Relaxed structures: CaRhSiN

Films of CaRhSiN with (100) faces were cut to different thicknesses. Each has the bulk's composition, and bare surfaces. Indices refer to the conventional cell of the ordered crystal (P4/nmm). The in-plane lattice was held at the bulk's, and all atoms relaxed.

CaRhSiN (P4/nmm), relaxed in r2SCAN+D3(BJ):
{"group": "P4/nmm", "origin": 2, "cell": {"a": 3.865, "c": 8.253}, "sites": [["Ca", "2c", 0.25, 0.25, 0.6411], ["N", "2c", 0.25, 0.25, 0.3611], ["Rh", "2a", 0.25, 0.75, 0], ["Si", "2c", 0.25, 0.25, 0.1582]]}

The (100) surface of CaRhSiN (P4/nmm), 3.9 Å film, relaxed in r2SCAN:
8
Lattice="3.8884 0 0 0 8.271 0 0 0 14.9317" pbc="T T F"
Rh 1.944 0.117 6.469
Si 0 1.324 6.576
Ca 0 5.282 6.742
N 0 2.957 6.94
N 1.944 5.314 7.992
Ca 1.944 2.989 8.189
Si 1.944 6.947 8.356
Rh 0 8.154 8.463

The (100) surface of CaRhSiN (P4/nmm), 3.9 Å film, relaxed in PBEsol:
8
Lattice="3.8635 0 0 0 8.2602 0 0 0 14.9317" pbc="T T F"
Rh 1.932 0.112 6.48
Si 0 1.332 6.564
Ca 0 5.283 6.755
N 0 2.972 6.932
N 1.932 5.288 8
Ca 1.932 2.978 8.177
Si 1.932 6.928 8.368
Rh 0 8.148 8.452

The (100) surface of CaRhSiN (P4/nmm), 3.9 Å film, relaxed in r2SCAN+D3(BJ):
8
Lattice="3.8646 0 0 0 8.2536 0 0 0 14.9317" pbc="T T F"
Rh 1.932 0.103 6.464
Si 0 1.321 6.562
Ca 0 5.274 6.737
N 0 2.952 6.929
N 1.932 5.302 8.003
Ca 1.932 2.98 8.195
Si 1.932 6.933 8.37
Rh 0 8.151 8.467

The (100) surface of CaRhSiN (P4/nmm), 5.8 Å film, relaxed in r2SCAN:
12
Lattice="3.8884 0 0 0 8.271 0 0 0 16.8635" pbc="T T F"
Rh 1.944 0.052 6.427
Si 0 1.356 6.446
N 0 2.974 6.793
Ca 0 5.236 6.789
Ca 1.944 2.835 8.432
N 1.944 5.331 8.432
Si 1.944 7.048 8.432
Rh 0 8.246 8.432
N 0 2.974 10.071
Ca 0 5.236 10.074
Rh 1.944 0.052 10.436
Si 0 1.356 10.417

The (100) surface of CaRhSiN (P4/nmm), 5.8 Å film, relaxed in PBEsol:
12
Lattice="3.8635 0 0 0 8.2602 0 0 0 16.8635" pbc="T T F"
Rh 1.932 0.048 6.441
Si 0 1.36 6.454
N 0 2.986 6.804
Ca 0 5.228 6.802
Ca 1.932 2.828 8.432
N 1.932 5.305 8.432
Si 1.932 7.028 8.432
Rh 0 8.238 8.432
N 0 2.986 10.059
Ca 0 5.228 10.061
Rh 1.932 0.048 10.422
Si 0 1.36 10.409

The (100) surface of CaRhSiN (P4/nmm), 5.8 Å film, relaxed in r2SCAN+D3(BJ):
12
Lattice="3.8646 0 0 0 8.2536 0 0 0 16.8635" pbc="T T F"
Rh 1.932 0.043 6.422
Si 0 1.354 6.441
N 0 2.97 6.791
Ca 0 5.228 6.786
Ca 1.932 2.832 8.432
N 1.932 5.317 8.432
Si 1.932 7.031 8.432
Rh 0 8.235 8.432
N 0 2.97 10.072
Ca 0 5.228 10.077
Rh 1.932 0.043 10.442
Si 0 1.354 10.423

The (100) surface of CaRhSiN (P4/nmm), 7.7 Å film, relaxed in r2SCAN:
16
Lattice="3.8884 0 0 0 8.271 0 0 0 18.7952" pbc="T T F"
Rh 1.944 0.11 6.396
Si 0 1.398 6.458
Ca 0 5.25 6.834
N 0 2.989 6.919
N 1.944 5.338 8.292
Si 1.944 7.036 8.342
Rh 0 0.004 8.395
Ca 1.944 2.906 8.401
Ca 0 5.365 10.394
Rh 1.944 8.267 10.4
Si 0 1.235 10.453
N 0 2.933 10.503
N 1.944 5.282 11.876
Ca 1.944 3.021 11.961
Si 1.944 6.873 12.337
Rh 0 8.161 12.399

The (100) surface of CaRhSiN (P4/nmm), 7.7 Å film, relaxed in PBEsol:
16
Lattice="3.8635 0 0 0 8.2602 0 0 0 18.7952" pbc="T T F"
Rh 1.932 0.104 6.415
Si 0 1.402 6.469
N 0 2.999 6.934
Ca 0 5.244 6.852
N 1.932 5.312 8.294
Rh 0 0.007 8.4
Ca 1.932 2.901 8.403
Si 1.932 7.014 8.354
Si 0 1.246 10.441
Ca 0 5.36 10.392
Rh 1.932 8.253 10.395
N 0 2.948 10.502
Ca 1.932 3.017 11.943
N 1.932 5.261 11.861
Si 1.932 6.859 12.326
Rh 0 8.157 12.38

The (100) surface of CaRhSiN (P4/nmm), 7.7 Å film, relaxed in r2SCAN+D3(BJ):
16
Lattice="3.8646 0 0 0 8.2536 0 0 0 18.7952" pbc="T T F"
Rh 1.932 0.095 6.394
Si 0 1.394 6.453
Ca 0 5.236 6.835
N 0 2.981 6.922
N 1.932 5.319 8.305
Si 1.932 7.015 8.348
Rh 0 0.006 8.394
Ca 1.932 2.897 8.414
Si 0 1.239 10.448
Ca 0 5.356 10.382
Rh 1.932 8.248 10.401
N 0 2.934 10.49
N 1.932 5.273 11.873
Ca 1.932 3.017 11.96
Si 1.932 6.86 12.343
Rh 0 8.159 12.402
